Relaxed structures: Fm-3m CoSi2(111) on Cmc21 MoP2(010)

8 cells of CoSi2(111) on 6 of MoP2(010), with [1-21] along [100]; the film is strained by −0.3% and −2.9% in the plane and +1.5% along its normal. The learned potential PET-MAD placed the film on the substrate, for up to three pairs of terminations. DFT then relaxed up to 6 Å on each side of the interface, with the rest of the substrate held and the rest of the film rigid, and the same atoms of each slab alone.

The interface (32 Co, 36 Mo, 72 P and 64 Si atoms), relaxed in r2SCAN+rVV10:
204
Lattice="6.3114 0 0 0 14.9702 0 0 0 40.96" pbc="T T F"
P 1.571 3.589 6.586
P 4.727 3.589 6.586
P 1.571 8.579 6.586
P 4.727 8.579 6.586
P 1.571 13.569 6.586
P 4.727 13.569 6.586
Mo 3.153 4.972 7.939
Mo 6.309 4.972 7.939
Mo 3.153 9.962 7.939
Mo 6.309 9.962 7.939
Mo 3.153 14.952 7.939
Mo 6.309 14.952 7.939
P 1.575 1.905 7.988
P 4.73 1.905 7.988
P 1.575 6.895 7.988
P 4.73 6.895 7.988
P 1.575 11.885 7.988
P 4.73 11.885 7.988
P 1.574 4.399 9.671
P 4.73 4.399 9.671
P 1.574 9.389 9.671
P 4.73 9.389 9.671
P 1.574 14.379 9.671
P 4.73 14.379 9.671
Mo 3.151 2.489 9.902
Mo 6.306 2.489 9.902
Mo 3.151 7.479 9.902
Mo 6.306 7.479 9.902
Mo 3.151 12.469 9.902
Mo 6.306 12.469 9.902
P 1.571 1.008 11.107
P 4.727 1.008 11.107
P 1.571 5.998 11.107
P 4.727 5.998 11.107
P 1.571 10.988 11.107
P 4.727 10.988 11.107
P 0 3.476 12.2
P 3.156 3.476 12.2
P 0 8.466 12.2
P 3.156 8.466 12.2
P 0 13.456 12.2
P 3.156 13.456 12.2
Mo 1.578 0 13.398
Mo 4.734 0 13.398
Mo 1.578 4.99 13.398
Mo 4.734 4.99 13.398
Mo 1.578 9.98 13.398
Mo 4.734 9.98 13.398
P 0 1.903 13.668
P 3.156 1.903 13.668
P 0 6.893 13.668
P 3.156 6.893 13.668
P 0 11.883 13.668
P 3.156 11.883 13.668
P 0 4.398 15.217
P 3.156 4.398 15.217
P 0 9.388 15.217
P 3.156 9.388 15.217
P 0 14.378 15.217
P 3.156 14.378 15.217
Mo 1.578 2.495 15.487
Mo 4.734 2.495 15.487
Mo 1.578 7.485 15.487
Mo 4.734 7.485 15.487
Mo 1.578 12.475 15.487
Mo 4.734 12.475 15.487
P 0 0.981 16.686
P 3.156 0.981 16.686
P 0 5.971 16.686
P 3.156 5.971 16.686
P 0 10.961 16.686
P 3.156 10.961 16.686
P 1.582 3.497 17.761
P 4.737 3.493 17.763
P 1.574 8.474 17.8
P 4.729 8.476 17.8
P 1.577 13.447 17.782
P 4.742 13.453 17.781
Mo 0.011 4.994 18.968
Mo 3.159 5.003 18.985
Mo 3.158 9.96 19.034
Mo 6.301 9.959 19.033
Mo 3.17 14.949 18.968
Mo 0.006 14.959 19.002
P 1.586 1.88 19.175
P 4.758 1.881 19.195
P 1.569 11.856 19.242
P 1.561 6.897 19.273
P 4.757 6.89 19.253
P 4.749 11.879 19.255
P 4.781 4.341 20.727
P 1.554 4.381 20.823
P 1.565 9.303 20.82
P 1.62 14.331 20.818
Mo 3.16 2.542 20.917
P 4.716 9.389 20.944
P 4.706 14.365 20.85
Mo 0.008 2.477 20.991
Mo 3.122 12.444 21.02
Mo 0.006 12.518 21.037
Mo 6.276 7.419 21.097
Mo 3.177 7.469 21.076
P 1.668 1.053 22.091
P 4.721 1.08 22.225
P 4.632 5.817 22.225
P 1.528 10.902 22.241
P 1.677 6.011 22.253
P 4.802 11.168 22.297
Si 2.939 3.779 23.192
Si 6.021 2.735 23.645
Si 3.045 8.162 23.646
Si 6.05 13.694 23.635
Si 2.841 12.209 23.696
Si 6.178 6.395 23.84
Si 6.054 9.965 23.956
Si 2.7 0.766 24.06
Co 4.919 0.714 24.336
Co 4.708 4.638 24.277
Co 1.892 10.102 24.33
Co 2.001 5.754 24.371
Co 4.903 11.817 24.447
Co 5.122 8.154 24.645
Co 1.737 2.752 24.731
Co 1.75 13.852 24.697
Si 3.959 2.619 25.265
Si 0.992 8.149 25.262
Si 0.745 11.925 25.308
Si 3.973 13.781 25.273
Si 0.659 0.788 25.352
Si 0.478 4.438 25.35
Si 3.925 6.415 25.387
Si 3.933 9.982 25.359
Si 4.898 0.693 26.761
Si 4.853 4.48 26.81
Si 1.79 6.249 26.803
Si 1.806 10.079 26.765
Si 4.938 11.911 26.805
Si 4.966 8.192 26.897
Si 1.755 13.806 26.904
Si 1.731 2.557 26.962
Co 3.893 2.583 27.549
Co 0.816 8.168 27.531
Co 0.681 0.694 27.633
Co 0.67 4.454 27.606
Co 3.884 6.332 27.629
Co 3.901 10.05 27.621
Co 0.747 11.903 27.6
Co 3.908 13.792 27.571
Si 2.854 0.694 28.418
Si 2.828 4.449 28.434
Si 6.026 6.345 28.441
Si 6.046 10.03 28.428
Si 2.87 11.927 28.437
Si 6.008 13.768 28.439
Si 5.987 2.568 28.456
Si 2.88 8.198 28.458
Si 0.739 0.696 29.921
Si 3.895 2.568 29.921
Si 0.739 4.439 29.921
Si 3.895 6.31 29.921
Si 0.739 8.181 29.921
Si 3.895 10.053 29.921
Si 0.739 11.924 29.921
Si 3.895 13.795 29.921
Co 2.862 0.696 30.728
Co 6.018 2.567 30.728
Co 2.862 4.438 30.728
Co 6.018 6.309 30.728
Co 2.862 8.181 30.728
Co 6.018 10.052 30.728
Co 2.862 11.923 30.728
Co 6.018 13.794 30.728
Si 4.987 0.696 31.535
Si 1.831 2.567 31.535
Si 4.987 4.439 31.535
Si 1.831 6.31 31.535
Si 4.987 8.181 31.535
Si 1.831 10.052 31.535
Si 4.987 11.924 31.535
Si 1.831 13.795 31.535
Si 2.864 0.697 33.023
Si 6.02 2.568 33.023
Si 2.864 4.44 33.023
Si 6.02 6.311 33.023
Si 2.864 8.182 33.023
Si 6.02 10.054 33.023
Si 2.864 11.925 33.023
Si 6.02 13.796 33.023
Co 4.984 0.696 33.843
Co 1.828 2.567 33.843
Co 4.984 4.439 33.843
Co 1.828 6.31 33.843
Co 4.984 8.181 33.843
Co 1.828 10.052 33.843
Co 4.984 11.924 33.843
Co 1.828 13.795 33.843
Si 0.792 0.699 34.49
Si 3.948 2.571 34.49
Si 0.792 4.442 34.49
Si 3.948 6.313 34.49
Si 0.792 8.184 34.49
Si 3.948 10.056 34.49
Si 0.792 11.927 34.49
Si 3.948 13.798 34.49

The strained slab of Fm-3m CoSi2(111) alone (32 Co and 64 Si atoms), relaxed in r2SCAN+rVV10:
96
Lattice="6.3114 0 0 0 14.9702 0 0 0 24" pbc="T T F"
Si 2.825 0.618 6.618
Si 5.98 2.49 6.618
Si 2.825 4.361 6.618
Si 5.98 6.232 6.618
Si 2.825 8.103 6.617
Si 5.98 9.975 6.618
Si 2.825 11.846 6.618
Si 5.98 13.717 6.617
Co 4.949 0.618 7.332
Co 1.793 2.49 7.332
Co 4.949 4.361 7.332
Co 1.794 6.232 7.332
Co 4.949 8.103 7.332
Co 1.793 9.975 7.332
Co 4.949 11.846 7.332
Co 1.793 13.717 7.332
Si 0.759 0.618 8.142
Si 3.914 2.49 8.142
Si 0.759 4.361 8.142
Si 3.914 6.232 8.142
Si 0.759 8.103 8.142
Si 3.914 9.975 8.142
Si 0.759 11.846 8.142
Si 3.914 13.717 8.142
Si 4.939 0.619 9.628
Si 1.783 2.49 9.628
Si 4.939 4.361 9.628
Si 1.783 6.232 9.628
Si 4.939 8.104 9.628
Si 1.783 9.975 9.628
Si 4.939 11.846 9.628
Si 1.783 13.718 9.628
Co 0.755 0.619 10.448
Co 3.911 2.49 10.448
Co 0.755 4.361 10.448
Co 3.911 6.232 10.448
Co 0.755 8.104 10.448
Co 3.911 9.975 10.448
Co 0.755 11.846 10.448
Co 3.911 13.718 10.448
Si 2.883 0.619 11.238
Si 6.039 2.49 11.238
Si 2.883 4.361 11.238
Si 6.039 6.232 11.238
Si 2.883 8.104 11.238
Si 6.039 9.975 11.238
Si 2.883 11.846 11.238
Si 6.039 13.718 11.238
Si 0.759 0.619 12.742
Si 3.915 2.491 12.742
Si 0.759 4.362 12.742
Si 3.915 6.233 12.742
Si 0.759 8.104 12.742
Si 3.915 9.976 12.742
Si 0.759 11.847 12.742
Si 3.915 13.718 12.742
Co 2.883 0.619 13.55
Co 6.038 2.49 13.55
Co 2.883 4.361 13.55
Co 6.038 6.232 13.55
Co 2.883 8.104 13.55
Co 6.038 9.975 13.55
Co 2.883 11.846 13.55
Co 6.038 13.717 13.55
Si 5.007 0.619 14.357
Si 1.852 2.49 14.357
Si 5.007 4.362 14.357
Si 1.852 6.233 14.357
Si 5.007 8.104 14.357
Si 1.852 9.975 14.357
Si 5.007 11.847 14.357
Si 1.852 13.718 14.357
Si 2.884 0.62 15.845
Si 6.04 2.491 15.845
Si 2.884 4.363 15.845
Si 6.04 6.234 15.845
Si 2.884 8.105 15.845
Si 6.04 9.976 15.845
Si 2.884 11.848 15.845
Si 6.04 13.719 15.845
Co 5.004 0.619 16.665
Co 1.848 2.49 16.665
Co 5.004 4.361 16.665
Co 1.848 6.233 16.665
Co 5.004 8.104 16.665
Co 1.848 9.975 16.665
Co 5.004 11.847 16.665
Co 1.848 13.718 16.665
Si 0.813 0.622 17.311
Si 3.968 2.493 17.311
Si 0.813 4.365 17.311
Si 3.968 6.236 17.311
Si 0.813 8.107 17.311
Si 3.968 9.978 17.311
Si 0.813 11.85 17.311
Si 3.968 13.721 17.311
